Relaxed structures: amorphous Si35Al30Y18Ta17 oxide

A learned potential made each cell by melting and quenching, and set its density. DFT then relaxed only the atoms.

A cell of the glass (Al8O52Si10Ta5Y5), relaxed in r2SCAN:
80
Lattice="10.3547 0 0 0 10.3547 0 0 0 10.3547" pbc="T T T"
Si 7.906 3.083 0.06
O 9.335 3.911 0.067
Al 5.17 4.41 0.174
O 1.77 7.163 0.344
Ta 0.029 8.533 0.304
O 8.7 9.267 0.277
O 1.175 2.421 0.389
O 5.982 0.204 0.619
O 8.352 1.615 0.551
Al 1.578 0.693 0.658
O 6.612 3.638 0.835
O 4.464 5.833 0.918
Si 5.157 7.273 0.855
Al 7.704 0.113 1.085
O 3.128 1.207 1.227
Al 2.757 3.072 1.15
O 9.967 7.15 1.524
O 4.179 8.457 1.505
O 1.964 4.616 1.683
O 0.772 9.903 1.733
O 6.42 7.193 1.891
Ta 1.267 6.277 2.081
O 4.262 3.238 2.162
Y 4.925 0.931 2.389
O 7.569 10.346 2.856
O 2.23 7.591 3.123
Si 3.663 8.354 3.059
Si 6.079 6.7 3.409
O 5.681 5.129 3.496
Si 4.867 3.769 3.58
O 0.296 5.741 3.637
O 3.478 9.879 3.574
O 1.818 2.115 3.699
Y 1.286 0.055 3.929
O 5.941 2.549 3.891
O 4.75 7.528 3.895
O 8.598 4.068 3.987
O 7.273 6.993 4.383
Si 8.191 10.223 4.362
O 9.632 9.461 4.564
Al 7.525 2.899 4.68
O 3.686 3.828 4.693
Si 9.75 4.92 4.694
O 8.426 1.387 4.961
O 6.949 9.671 5.301
Ta 2.074 3.009 5.376
O 0.471 3.925 5.457
O 9.186 5.917 5.856
O 1.64 1.219 6.008
Al 7.528 6.452 5.986
O 7.352 3.33 6.347
Y 10.166 8.01 6.607
Si 6.792 9.096 6.815
O 6.22 5.736 6.856
O 7.933 7.935 6.942
O 1.818 9.119 6.943
O 1.201 6.396 6.987
O 2.67 3.283 7.253
O 5.404 8.397 7.298
Y 8.444 1.657 7.403
O 9.858 10.23 7.37
Ta 1.289 0.299 7.721
Al 6.389 4.029 7.71
O 5.164 2.721 7.793
O 6.91 0.006 7.852
Al 5.276 6.673 8.197
O 0.053 2.259 8.428
Si 3.686 2.652 8.356
O 3.506 6.547 8.411
O 3.233 1.052 8.516
Ta 1.707 6.351 8.726
O 7.562 3.079 8.816
O 0.11 7.698 8.903
O 5.756 5.112 9.047
Y 5.096 9.969 9.076
O 1.16 4.614 9.25
O 1.226 10.037 9.631
Si 0.28 3.306 9.654
O 5.518 7.807 9.724
O 3.728 3.361 9.91

A cell of the glass (Al8O52Si10Ta5Y5), relaxed in r2SCAN:
80
Lattice="10.3547 0 0 0 10.3547 0 0 0 10.3547" pbc="T T T"
O 5.111 3.51 0.021
Si 0.568 6.901 0.011
O 7.426 2.217 0.082
O 2.444 4.144 0.42
Si 4.716 0.238 0.636
Y 8.936 0.859 0.757
O 7.097 7.012 0.842
O 3.073 0.351 0.918
O 4.436 5.783 1.001
Al 6.956 8.705 0.984
O 5.236 9.138 1.119
Al 6.24 2.817 1.203
O 9.939 3.363 1.248
O 1.06 6.282 1.466
O 5.335 1.379 1.601
Al 6.137 5.882 1.654
Ta 1.134 4.284 1.858
O 7.039 4.324 1.914
O 0.412 0.634 2.013
O 7.995 9.539 2.197
Ta 2.124 0.664 2.468
O 2.098 2.647 2.59
Al 8.71 3.79 2.573
Y 3.171 6.904 2.635
O 2.171 9.066 2.927
O 5.396 6.648 3.121
O 8.243 2.318 3.314
O 2.481 4.909 3.252
O 10.097 4.639 3.361
O 9.929 8.803 3.84
Si 8.326 9.158 3.767
Al 3.137 3.236 3.983
O 4.865 3.461 3.999
O 7.605 7.722 4.091
Si 1.123 8.641 4.162
O 1.597 7.125 4.331
O 2.907 1.203 4.364
Si 6.336 6.79 4.471
O 6.825 5.225 4.737
O 7.918 10.337 4.752
Al 8.053 1.712 4.969
Si 5.845 3.966 5.193
Y 0.855 5.33 5.227
O 1.597 9.588 5.345
O 2.401 3.698 5.524
O 5.467 7.326 5.67
Si 2.635 0.389 5.809
O 6.788 2.767 5.79
O 9.523 1.985 6.009
O 4.89 4.607 6.379
O 3.958 10.265 6.548
O 9.59 5.498 6.698
O 1.699 1.222 6.835
O 2.321 6.052 6.968
Ta 3.094 3.992 7.33
Ta 0.133 1.985 7.578
Y 5.434 6.543 7.618
O 1.169 8.431 7.713
O 7.247 0.697 7.775
O 4.09 2.591 7.825
O 1.271 3.537 7.934
O 8.782 8.795 7.855
Si 2.263 7.313 8.022
Al 4.586 9.577 8.013
O 6.14 8.687 8.074
O 3.737 8.001 8.165
Ta 8.93 5.001 8.311
O 7.094 5.173 8.305
Y 6.318 2.455 8.423
O 9.031 3.148 8.403
Si 7.48 9.578 8.361
Al 10.272 9.149 8.662
O 3.936 5.133 8.79
O 10.206 0.608 8.928
O 4.836 0.381 9.365
O 1.934 6.732 9.515
O 9.802 5.872 9.755
O 7.654 9.681 10.017
Si 3.937 4.616 10.331
O 0.054 8.419 10.287

A cell of the glass (Al9O51Si10Ta4Y5), relaxed in r2SCAN:
79
Lattice="10.2889 0 0 0 10.2889 0 0 0 10.2889" pbc="T T T"
Al 6.025 2.011 0.085
O 3.086 4.393 0.246
O 1.733 1.846 0.482
Ta 7.135 4.647 0.558
O 0.634 7.101 0.572
O 8.11 7.556 0.603
Si 2.011 3.374 0.921
O 5.598 3.579 1.033
O 0.45 3.963 0.951
Si 6.554 7.672 0.962
Al 0.338 0.955 1.051
O 5.431 0.805 1.26
O 6.028 6.165 1.374
O 0.741 9.653 1.47
O 8.283 4.546 2.031
Ta 1.517 7.987 1.98
Y 4.172 5.032 2.238
O 2.822 6.677 2.249
O 3.254 9.205 2.213
O 6.354 8.548 2.347
O 9.755 1.871 2.434
O 2.602 3.391 2.425
Al 9.778 3.761 2.457
Ta 4.778 10.064 2.691
O 0.427 7.789 3.553
O 4.215 1.056 3.858
O 0.184 4.25 3.924
O 9.176 9.956 3.949
Si 9.821 1.179 3.996
Al 6.563 7.816 3.959
O 5.773 6.29 4.18
O 1.079 1.073 4.32
Y 2.673 2.519 4.338
O 4.102 4.352 4.418
Si 9.559 8.479 4.466
O 5.47 9.096 4.532
O 8.169 7.668 4.624
O 8.835 2.053 4.93
Si 4.729 5.601 5.203
O 3.491 6.705 5.359
Al 0.075 4.449 5.612
O 10.274 8.499 5.982
O 1.235 3.132 6.091
O 0.872 5.918 6.182
Al 4.96 9.26 6.177
Al 8.061 2.776 6.293
O 6.331 2.764 6.423
O 8.809 4.393 6.544
O 3.155 9.063 6.49
Ta 2.179 7.133 6.592
O 5.35 5.393 6.672
O 3.656 2.785 6.868
O 5.135 0.509 6.995
Si 5.159 2.088 7.258
Si 2.058 2.57 7.353
O 5.935 8.353 7.358
Y 7.213 6.214 7.533
O 1.915 0.964 7.583
Si 9.989 8.659 7.579
O 8.603 2.032 7.811
Si 2.601 9.82 7.878
O 8.986 9.84 7.883
O 2.922 6.386 8.02
O 1.287 8.765 8.081
O 9.352 7.354 8.281
O 1.623 3.482 8.572
Y 4.164 4.667 8.694
Si 8.409 0.754 8.804
O 5.128 2.478 8.849
Al 5.54 9.416 8.808
O 3.759 9.741 8.948
O 6.858 0.431 9.231
Y 9.768 3.39 9.221
O 6.201 5.348 9.153
O 8.751 5.259 9.625
O 9.499 1.077 9.965
Al 9.431 6.854 10.033
O 5.688 8.295 10.101
O 7.614 2.892 10.151

A cell of the glass (Al8O52Si10Ta5Y5), relaxed in r2SCAN:
80
Lattice="10.3547 0 0 0 10.3547 0 0 0 10.3547" pbc="T T T"
O 4.33 3.464 0.041
O 2.819 7.712 0.304
O 6.879 3.338 0.645
Al 7.134 9.862 0.637
Y 9.082 2.723 0.794
O 1.357 3.042 0.778
O 8.776 6.108 0.817
O 1.048 0.186 0.879
O 8.566 0.498 0.944
O 5.834 0.667 0.892
O 5.352 6.308 1.177
Ta 5.34 2.355 1.36
O 7.105 8.468 1.654
Al 9.969 0.08 1.937
O 3.511 1.845 1.888
Y 3.224 6.871 2.133
Si 6.109 7.359 2.184
Al 8.696 5.898 2.521
O 10.265 1.71 2.61
Ta 1.762 2.274 2.562
O 8.894 4.139 2.728
O 4.88 8.014 3.016
O 9.774 9.205 3.106
O 5.728 2.855 3.159
O 7.069 6.395 3.17
O 1.766 3.803 3.513
O 2.363 8.199 3.624
O 9.69 6.655 3.692
O 5.84 0.411 4.081
O 2.294 1.051 4.179
O 7.969 2.148 4.219
Si 6.348 1.89 4.345
Si 8.714 3.582 4.255
Y 4.036 9.717 4.391
Ta 9.506 8.275 4.71
O 2.155 5.902 4.923
Al 6.934 6.173 4.974
O 7.772 4.617 5.143
Si 2.161 7.484 5.082
O 10.018 3.623 5.222
Al 1.373 4.355 5.333
O 8.899 9.99 5.499
O 5.371 6.259 5.575
O 0.747 8.089 5.676
Si 2.144 1.463 5.789
O 5.914 2.391 5.826
O 8.073 7.335 5.764
O 3.431 8.105 5.913
O 2.264 3.024 6.049
O 3.371 0.588 6.437
O 0.741 0.882 6.396
Al 4.822 7.367 6.777
O 6.006 8.772 6.772
O 0.675 5.144 7.042
Ta 9.412 0.401 7.135
Y 8.859 4.319 7.189
O 8.05 1.788 7.292
Si 6.419 2.307 7.359
O 8.961 9.109 7.881
O 6.686 3.796 7.954
Ta 7.253 8.073 7.953
Al 3.945 0.464 8.116
O 2.554 6.924 8.139
O 5.422 1.4 8.226
Si 1.545 5.629 8.343
O 5.706 6.736 8.257
O 8.309 6.3 8.538
O 3.939 9.144 8.621
O 10.253 1.058 8.948
O 2.412 4.404 8.883
O 1.419 9.256 8.962
O 2.6 1.298 9.229
Si 2.701 8.246 9.15
O 9.281 4.141 9.428
O 6.928 9.072 9.44
O 0.495 6.221 9.47
Si 1.199 0.363 9.63
Y 5.86 4.991 9.671
Si 9.328 5.758 9.72
Al 2.645 3.045 9.913

A cell of the glass (Al8O50Si9Ta5Y5), relaxed in r2SCAN:
77
Lattice="10.2159 0 0 0 10.2159 0 0 0 10.2159" pbc="T T T"
Al 8.925 0.034 0.079
Y 7.184 3.042 0.115
O 4.928 9.154 0.521
O 2.573 8.281 0.696
O 7.472 9.36 0.662
Si 3.457 9.637 0.968
O 5.82 3.824 1.713
O 3.125 5.366 1.656
Ta 5.064 5.483 1.744
O 9.544 0.258 1.934
O 6.138 7.001 1.947
O 7.709 2.042 2.017
Al 7.204 8.363 2.049
Y 0.777 8.715 1.96
O 0.389 5.858 2.277
O 8.821 7.644 2.329
O 2.919 10.092 2.426
Si 9.112 1.599 2.714
O 0.08 2.714 2.694
Si 1.957 5.635 2.756
Si 9.32 6.371 3.212
O 6.908 9.514 3.37
Y 6.306 1.617 3.708
O 1.967 4.311 3.737
O 8.116 5.412 3.736
O 2.438 6.857 3.659
O 5.168 5.419 3.849
Si 0.918 3.07 4.081
O 0.942 9.427 4.056
Al 2.676 0.384 4.158
O 8.556 1.49 4.278
O 4.382 1.068 4.433
O 1.748 1.798 4.504
O 10.008 7.017 4.518
Si 7.193 9.088 4.933
O 6.643 7.54 5.031
O 10.056 3.618 5.14
Ta 6.701 5.655 5.089
Si 0.025 8.54 5.056
Y 3.307 5.624 5.33
O 8.755 9.114 5.334
O 6.938 3.335 5.409
Al 8.669 2.701 5.595
O 6.365 10.195 5.741
O 3.102 9.745 5.793
Al 4.693 0.45 6.174
O 5.195 5.019 6.319
O 0.868 8.341 6.4
O 2.359 4.232 6.652
Si 2.423 8.581 6.728
Al 5.761 3.422 6.823
O 3.365 7.276 6.762
O 7.523 5.789 6.855
O 4.749 2.038 7.032
O 8.732 2.244 7.242
O 4.789 10.037 7.975
O 0.852 1.204 8.186
O 2.37 8.975 8.278
Si 9.805 2.178 8.425
O 6.321 3.88 8.412
Ta 2.058 4.091 8.435
O 6.103 7.689 8.642
O 7.99 9.943 8.629
O 0.225 3.656 8.718
Ta 6.731 5.78 8.656
Al 4.312 1.487 8.823
O 3.363 2.955 9.107
O 2.307 5.76 9.095
Y 3.708 7.355 9.172
Ta 6.307 9.596 9.204
Al 1.512 10.172 9.172
O 5.859 1.336 9.717
O 9.021 1.787 9.828
O 7.923 5.352 9.899
O 3.002 0.556 10.044
O 5.127 5.724 9.987
O 0.256 9.442 10.11

A cell of the glass (Al9O51Si10Ta4Y5), relaxed in r2SCAN:
79
Lattice="10.2889 0 0 0 10.2889 0 0 0 10.2889" pbc="T T T"
O 7.371 10.166 0.265
O 2.93 0.111 0.46
O 9.547 3.24 0.73
O 0.239 9.652 0.719
O 4.692 5.681 0.961
Si 3.289 8.937 1.002
Al 6.042 0.061 1.392
O 5.033 1.54 1.37
O 9.987 6.723 1.364
O 4.843 8.974 1.575
O 7.192 6.432 2.109
O 2.107 8.539 2.123
Si 0.684 9.391 2.279
Al 9.925 3.497 2.425
O 1.342 3.71 2.515
Ta 5.488 5.44 2.631
Ta 8.88 6.74 2.845
O 9.675 8.718 3.028
O 6.62 0.149 3.051
O 0.971 0.46 3.115
O 3.978 4.109 3.136
O 9.111 4.865 3.286
O 9.043 2.317 3.407
O 6.575 4.045 3.462
Si 2.43 3.917 3.665
Y 5.046 2.067 3.767
O 4.893 6.695 3.771
O 3.832 0.184 3.919
Y 5.244 8.825 3.985
Y 8.412 0.349 4.343
Al 2.232 0.789 4.306
O 2.634 2.499 4.446
Al 8.142 3.574 4.368
O 7.763 7.584 4.387
O 1.956 5.197 4.587
O 10.031 6.751 4.962
O 7.119 2.221 5.116
Si 1.295 6.39 5.434
O 2.197 7.745 5.381
O 6.444 9.682 5.606
Si 8.721 7.569 5.698
O 1.696 10.275 5.797
O 9.112 3.826 5.878
O 9.253 9.1 5.952
O 4.945 1.617 6.162
O 9.954 1.393 6.419
Si 2.354 8.954 6.48
Si 6.351 2.372 6.574
O 3.948 9.091 6.741
Si 9.935 2.94 6.929
O 1.2 6.124 7.011
O 8.114 6.862 6.983
Al 10.27 10.053 7.033
O 6.256 3.872 7.075
Ta 5.556 10.17 7.2
O 1.15 3.588 7.283
O 6.926 1.269 7.61
O 1.27 8.908 7.743
Si 1.465 4.96 8.118
O 6.699 8.99 8.297
O 9.384 2.848 8.49
Al 7.341 6.766 8.561
O 9.319 10.135 8.64
O 4.526 0.637 8.734
Al 6.039 4.436 8.704
O 5.57 6.221 8.736
O 2.863 5.295 8.824
O 7.685 5.043 9.235
O 0.262 5.331 9.207
Si 7.975 9.402 9.276
O 4.988 3.312 9.524
O 8.469 7.833 9.531
Al 9.201 4.226 9.586
Al 4.027 6.262 9.723
O 2.156 2.377 9.796
Y 0.481 7.65 9.842
Ta 3.926 1.802 10.034
Y 0.254 1.434 10.065
O 3.084 7.742 10.156
